Relaxed structures from a DFT study of NH2 adsorbed on Rh(111) precovered with 7.0 Cl per nm²

They can include metastable forms and reference structures, such as a clean host or a free molecule. Learned potentials proposed many of the starting structures, and made any amorphous part.

A slab (Cl7H2NRh64), relaxed in rev-vdW-DF2 with the first 32 atoms held:
74
Lattice="10.7803 0 0 -5.3901 9.336 0 0 0 22.5" pbc="T T F"
Rh 0 1.556 6
Rh 2.695 1.556 6
Rh 5.39 1.556 6
Rh 8.085 1.556 6
Rh -1.347 3.89 6
Rh 1.347 3.89 6
Rh 4.043 3.89 6
Rh 6.738 3.89 6
Rh -2.695 6.224 6
Rh 0 6.224 6
Rh 2.695 6.224 6
Rh 5.39 6.224 6
Rh -4.043 8.558 6
Rh -1.348 8.558 6
Rh 1.348 8.558 6
Rh 4.043 8.558 6
Rh 1.347 0.778 8.2
Rh 4.043 0.778 8.2
Rh 6.738 0.778 8.2
Rh 9.433 0.778 8.2
Rh 0 3.112 8.2
Rh 2.695 3.112 8.2
Rh 5.39 3.112 8.2
Rh 8.085 3.112 8.2
Rh -1.347 5.446 8.2
Rh 1.347 5.446 8.2
Rh 4.043 5.446 8.2
Rh 6.738 5.446 8.2
Rh -2.695 7.78 8.2
Rh 0 7.78 8.2
Rh 2.695 7.78 8.2
Rh 5.39 7.78 8.2
Rh -0.002 0.003 10.358
Rh 8.092 0.011 10.396
Rh 4.033 2.326 10.383
Rh 6.721 2.328 10.386
Rh 9.427 2.335 10.371
Rh 1.343 2.354 10.359
Rh -0.019 4.677 10.37
Rh 2.703 4.666 10.365
Rh 5.399 4.664 10.402
Rh 8.075 4.683 10.379
Rh -4.04 7.006 10.361
Rh -1.333 7.02 10.396
Rh 1.343 7.011 10.363
Rh 4.029 6.993 10.371
Rh -2.695 9.331 10.399
Rh -0.01 9.323 10.402
Rh 5.365 1.532 12.546
Rh 8.1 1.537 12.544
Rh 0.004 1.577 12.548
Rh 2.639 1.602 12.52
Rh -1.345 3.901 12.525
Rh 1.338 3.894 12.511
Rh -2.672 6.249 12.539
Rh 0.002 6.239 12.528
Rh 2.708 6.216 12.522
Rh 5.39 6.193 12.537
Rh -4.047 8.556 12.51
Rh 4.038 8.568 12.536
Rh 4.073 3.886 12.574
Rh 6.718 3.901 12.555
Rh 1.415 8.552 12.566
Rh -1.318 8.59 12.846
N 4.689 0.66 14.225
Cl 8.14 3.148 14.407
Cl 1.339 5.42 14.392
Cl 5.381 7.714 14.392
Cl 1.323 1.629 14.553
Cl -2.02 7.087 14.642
H 5.435 0.288 14.836
H 3.979 1.155 14.778
Cl 4.406 3.968 14.845
Cl 2.032 8.735 14.811

A slab (Cl7H2NRh64), relaxed in rev-vdW-DF2 with the first 32 atoms held:
74
Lattice="10.7803 0 0 -5.3901 9.336 0 0 0 22.5" pbc="T T F"
Rh 0 1.556 6
Rh 2.695 1.556 6
Rh 5.39 1.556 6
Rh 8.085 1.556 6
Rh -1.347 3.89 6
Rh 1.347 3.89 6
Rh 4.043 3.89 6
Rh 6.738 3.89 6
Rh -2.695 6.224 6
Rh 0 6.224 6
Rh 2.695 6.224 6
Rh 5.39 6.224 6
Rh -4.043 8.558 6
Rh -1.348 8.558 6
Rh 1.348 8.558 6
Rh 4.043 8.558 6
Rh 1.347 0.778 8.2
Rh 4.043 0.778 8.2
Rh 6.738 0.778 8.2
Rh 9.433 0.778 8.2
Rh 0 3.112 8.2
Rh 2.695 3.112 8.2
Rh 5.39 3.112 8.2
Rh 8.085 3.112 8.2
Rh -1.347 5.446 8.2
Rh 1.347 5.446 8.2
Rh 4.043 5.446 8.2
Rh 6.738 5.446 8.2
Rh -2.695 7.78 8.2
Rh 0 7.78 8.2
Rh 2.695 7.78 8.2
Rh 5.39 7.78 8.2
Rh 2.699 0.003 10.372
Rh 5.391 0.009 10.38
Rh -1.344 2.342 10.374
Rh 1.333 2.327 10.387
Rh 4.027 2.33 10.383
Rh 6.737 2.339 10.37
Rh -0.002 4.671 10.373
Rh 2.688 4.678 10.366
Rh 5.377 4.66 10.38
Rh 8.066 4.662 10.391
Rh -4.041 7.005 10.375
Rh -1.366 6.995 10.39
Rh 1.326 7.003 10.385
Rh 4.046 7.001 10.37
Rh 2.677 9.326 10.378
Rh 5.374 9.332 10.386
Rh 2.692 1.525 12.545
Rh 8.122 1.55 12.521
Rh -1.333 3.901 12.544
Rh 1.366 3.905 12.547
Rh 3.998 3.914 12.516
Rh -2.733 6.23 12.547
Rh -0.009 6.197 12.544
Rh 2.709 6.239 12.536
Rh 5.406 6.23 12.542
Rh 4.037 8.523 12.536
Rh -4.024 8.565 12.538
Rh -1.328 8.581 12.549
Rh -0.032 1.574 12.555
Rh 5.418 1.594 12.591
Rh 6.719 3.827 12.599
Rh 1.311 8.582 12.552
N 6.029 2.718 14.198
Cl 1.884 0.422 14.537
Cl -0.693 5.062 14.544
Cl 3.297 7.413 14.538
Cl 9.308 1.55 14.574
Cl 2.766 3.847 14.56
Cl 6.699 6.123 14.551
Cl -0.039 8.567 14.56
H 6.752 2.296 14.79
H 5.302 3.144 14.784

A slab (Cl7H2NRh64), relaxed in rev-vdW-DF2 with the first 32 atoms held:
74
Lattice="10.7803 0 0 -5.3901 9.336 0 0 0 22.5" pbc="T T F"
Rh 0 1.556 6
Rh 2.695 1.556 6
Rh 5.39 1.556 6
Rh 8.085 1.556 6
Rh -1.347 3.89 6
Rh 1.347 3.89 6
Rh 4.043 3.89 6
Rh 6.738 3.89 6
Rh -2.695 6.224 6
Rh 0 6.224 6
Rh 2.695 6.224 6
Rh 5.39 6.224 6
Rh -4.043 8.558 6
Rh -1.348 8.558 6
Rh 1.348 8.558 6
Rh 4.043 8.558 6
Rh 1.347 0.778 8.2
Rh 4.043 0.778 8.2
Rh 6.738 0.778 8.2
Rh 9.433 0.778 8.2
Rh 0 3.112 8.2
Rh 2.695 3.112 8.2
Rh 5.39 3.112 8.2
Rh 8.085 3.112 8.2
Rh -1.347 5.446 8.2
Rh 1.347 5.446 8.2
Rh 4.043 5.446 8.2
Rh 6.738 5.446 8.2
Rh -2.695 7.78 8.2
Rh 0 7.78 8.2
Rh 2.695 7.78 8.2
Rh 5.39 7.78 8.2
Rh 1.349 2.346 10.35
Rh -0.014 4.675 10.341
Rh 2.693 -0.001 10.391
Rh 8.089 0.014 10.393
Rh 10.776 0.004 10.35
Rh -1.351 2.34 10.388
Rh 4.033 2.336 10.392
Rh 6.719 2.33 10.384
Rh 2.704 4.677 10.4
Rh 5.395 4.663 10.415
Rh 8.078 4.677 10.4
Rh -4.04 7.003 10.362
Rh -1.343 7.026 10.389
Rh 1.34 7.004 10.353
Rh 4.038 6.995 10.352
Rh -0.013 9.322 10.399
Rh 5.377 1.53 12.546
Rh 0 1.565 12.542
Rh 2.653 1.599 12.521
Rh -1.331 3.905 12.528
Rh 1.345 3.91 12.524
Rh -2.687 6.242 12.537
Rh 0.008 6.215 12.518
Rh 5.391 6.189 12.541
Rh 1.388 8.534 12.528
Rh -4.049 8.555 12.505
Rh 4.041 8.585 12.517
Rh 8.087 1.549 12.566
Rh 4.039 3.901 12.585
Rh 6.722 3.876 12.576
Rh 2.679 6.226 12.553
Rh -1.306 8.59 12.835
N 4.792 0.601 14.239
Cl 0.049 4.588 14.443
Cl 5.303 7.693 14.391
Cl 1.367 1.407 14.531
Cl 7.626 2.806 14.538
Cl -2.161 7.189 14.632
Cl 1.948 7.485 14.572
H 5.528 0.211 14.84
H 4.088 1.076 14.818
Cl 3.996 4.024 14.867

A slab (Cl7H2NRh64), relaxed in rev-vdW-DF2 with the first 32 atoms held:
74
Lattice="10.7803 0 0 -5.3901 9.336 0 0 0 22.5" pbc="T T F"
Rh 0 1.556 6
Rh 2.695 1.556 6
Rh 5.39 1.556 6
Rh 8.085 1.556 6
Rh -1.347 3.89 6
Rh 1.347 3.89 6
Rh 4.043 3.89 6
Rh 6.738 3.89 6
Rh -2.695 6.224 6
Rh 0 6.224 6
Rh 2.695 6.224 6
Rh 5.39 6.224 6
Rh -4.043 8.558 6
Rh -1.348 8.558 6
Rh 1.348 8.558 6
Rh 4.043 8.558 6
Rh 1.347 0.778 8.2
Rh 4.043 0.778 8.2
Rh 6.738 0.778 8.2
Rh 9.433 0.778 8.2
Rh 0 3.112 8.2
Rh 2.695 3.112 8.2
Rh 5.39 3.112 8.2
Rh 8.085 3.112 8.2
Rh -1.347 5.446 8.2
Rh 1.347 5.446 8.2
Rh 4.043 5.446 8.2
Rh 6.738 5.446 8.2
Rh -2.695 7.78 8.2
Rh 0 7.78 8.2
Rh 2.695 7.78 8.2
Rh 5.39 7.78 8.2
Rh 5.393 0.002 10.373
Rh 8.071 -0.001 10.403
Rh -1.339 2.324 10.365
Rh 1.344 2.342 10.359
Rh 4.026 2.327 10.356
Rh 6.733 2.334 10.354
Rh -0.009 4.671 10.372
Rh 2.706 4.666 10.375
Rh 5.397 4.677 10.392
Rh 8.075 4.673 10.357
Rh -1.343 6.987 10.402
Rh 1.357 6.996 10.395
Rh 4.051 7.006 10.403
Rh 6.719 7.01 10.398
Rh -2.688 9.315 10.373
Rh 5.384 9.328 10.368
Rh 0 1.569 12.516
Rh 2.689 1.565 12.511
Rh 5.358 1.566 12.541
Rh 8.076 1.55 12.533
Rh 4.034 3.836 12.509
Rh -1.346 3.895 12.519
Rh 6.736 3.896 12.507
Rh -2.724 6.241 12.549
Rh -1.334 8.549 12.543
Rh -4.047 8.555 12.532
Rh 1.33 3.897 12.55
Rh 0.004 6.177 12.562
Rh 2.735 6.225 12.552
Rh 1.331 8.583 12.57
Rh 3.998 8.623 12.58
Rh 5.346 6.242 12.852
N 3.834 6.082 14.234
Cl 1.373 0.879 14.4
Cl 8.101 3.121 14.399
Cl -0.062 8.429 14.535
Cl 4.624 2.746 14.566
Cl 0.614 4.875 14.582
Cl 7.003 6.447 14.64
H 3.805 5.213 14.781
H 3.788 6.912 14.849
Cl 3.646 9.071 14.843

A slab (Cl7H2NRh64), relaxed in rev-vdW-DF2 with the first 32 atoms held:
74
Lattice="10.7803 0 0 -5.3901 9.336 0 0 0 22.5" pbc="T T F"
Rh 0 1.556 6
Rh 2.695 1.556 6
Rh 5.39 1.556 6
Rh 8.085 1.556 6
Rh -1.347 3.89 6
Rh 1.347 3.89 6
Rh 4.043 3.89 6
Rh 6.738 3.89 6
Rh -2.695 6.224 6
Rh 0 6.224 6
Rh 2.695 6.224 6
Rh 5.39 6.224 6
Rh -4.043 8.558 6
Rh -1.348 8.558 6
Rh 1.348 8.558 6
Rh 4.043 8.558 6
Rh 1.347 0.778 8.2
Rh 4.043 0.778 8.2
Rh 6.738 0.778 8.2
Rh 9.433 0.778 8.2
Rh 0 3.112 8.2
Rh 2.695 3.112 8.2
Rh 5.39 3.112 8.2
Rh 8.085 3.112 8.2
Rh -1.347 5.446 8.2
Rh 1.347 5.446 8.2
Rh 4.043 5.446 8.2
Rh 6.738 5.446 8.2
Rh -2.695 7.78 8.2
Rh 0 7.78 8.2
Rh 2.695 7.78 8.2
Rh 5.39 7.78 8.2
Rh 2.691 0.004 10.358
Rh 8.083 0.012 10.362
Rh -1.35 2.345 10.399
Rh 1.349 2.339 10.36
Rh 4.037 2.34 10.397
Rh 6.723 2.333 10.386
Rh 0.003 4.659 10.376
Rh 2.711 4.679 10.397
Rh 5.372 4.667 10.403
Rh 8.069 4.659 10.382
Rh -4.029 7.007 10.396
Rh -1.352 7.005 10.374
Rh 1.343 6.986 10.368
Rh 4.049 7 10.363
Rh 0.01 9.328 10.358
Rh 5.373 9.334 10.373
Rh 5.395 1.495 12.521
Rh -0.027 1.58 12.538
Rh 2.685 1.561 12.504
Rh -1.349 3.871 12.548
Rh 1.379 3.903 12.544
Rh -2.703 6.247 12.544
Rh 0.009 6.227 12.528
Rh 2.7 6.226 12.529
Rh -4.039 8.549 12.546
Rh -1.327 8.557 12.548
Rh 1.345 8.557 12.509
Rh 4.039 8.577 12.521
Rh 8.096 1.579 12.579
Rh 6.707 3.885 12.555
Rh 5.418 6.279 12.555
Rh 4.083 3.904 12.868
N 5.617 3.751 14.235
Cl 1.28 0.823 14.395
Cl -1.296 5.492 14.409
Cl 2.661 7.803 14.392
Cl 4.756 0.342 14.558
Cl 2.44 4.061 14.645
Cl 8.325 1.868 14.846
H 5.688 2.888 14.788
H 5.667 4.584 14.845
Cl 5.876 6.766 14.796

A slab (Cl7Rh64), relaxed in rev-vdW-DF2 with the first 32 atoms held:
71
Lattice="10.7803 0 0 -5.3901 9.336 0 0 0 22.5" pbc="T T F"
Rh 0 1.556 6
Rh 2.695 1.556 6
Rh 5.39 1.556 6
Rh 8.085 1.556 6
Rh -1.347 3.89 6
Rh 1.347 3.89 6
Rh 4.043 3.89 6
Rh 6.738 3.89 6
Rh -2.695 6.224 6
Rh 0 6.224 6
Rh 2.695 6.224 6
Rh 5.39 6.224 6
Rh -4.043 8.558 6
Rh -1.348 8.558 6
Rh 1.348 8.558 6
Rh 4.043 8.558 6
Rh 1.347 0.778 8.2
Rh 4.043 0.778 8.2
Rh 6.738 0.778 8.2
Rh 9.433 0.778 8.2
Rh 0 3.112 8.2
Rh 2.695 3.112 8.2
Rh 5.39 3.112 8.2
Rh 8.085 3.112 8.2
Rh -1.347 5.446 8.2
Rh 1.347 5.446 8.2
Rh 4.043 5.446 8.2
Rh 6.738 5.446 8.2
Rh -2.695 7.78 8.2
Rh 0 7.78 8.2
Rh 2.695 7.78 8.2
Rh 5.39 7.78 8.2
Rh 2.692 0.004 10.362
Rh 8.087 0.014 10.368
Rh -1.341 2.346 10.398
Rh 1.35 2.336 10.363
Rh 4.033 2.331 10.384
Rh 6.723 2.335 10.381
Rh 0.003 4.662 10.376
Rh 2.702 4.686 10.373
Rh 5.396 4.657 10.41
Rh 8.076 4.669 10.369
Rh -4.028 7.003 10.405
Rh -1.354 7.014 10.381
Rh 1.344 6.998 10.368
Rh 4.06 6.995 10.374
Rh 0.01 9.332 10.368
Rh 5.374 9.328 10.374
Rh -0.027 1.565 12.549
Rh 2.683 1.556 12.511
Rh -1.31 3.883 12.539
Rh 0.018 6.237 12.526
Rh 2.699 6.223 12.526
Rh -4.058 8.538 12.548
Rh 1.347 8.559 12.519
Rh 4.046 8.573 12.53
Rh 5.38 1.536 12.551
Rh 8.085 1.561 12.553
Rh 1.36 3.907 12.558
Rh 4.036 3.908 12.569
Rh 6.707 3.857 12.57
Rh 5.427 6.209 12.566
Rh -2.699 6.257 12.56
Rh -1.331 8.564 12.551
Cl 1.122 0.686 14.432
Cl -1.242 5.554 14.417
Cl 2.685 7.834 14.405
Cl 4.629 0.409 14.542
Cl 7.532 2.708 14.541
Cl 2.693 3.898 14.538
Cl 5.813 6.184 14.815
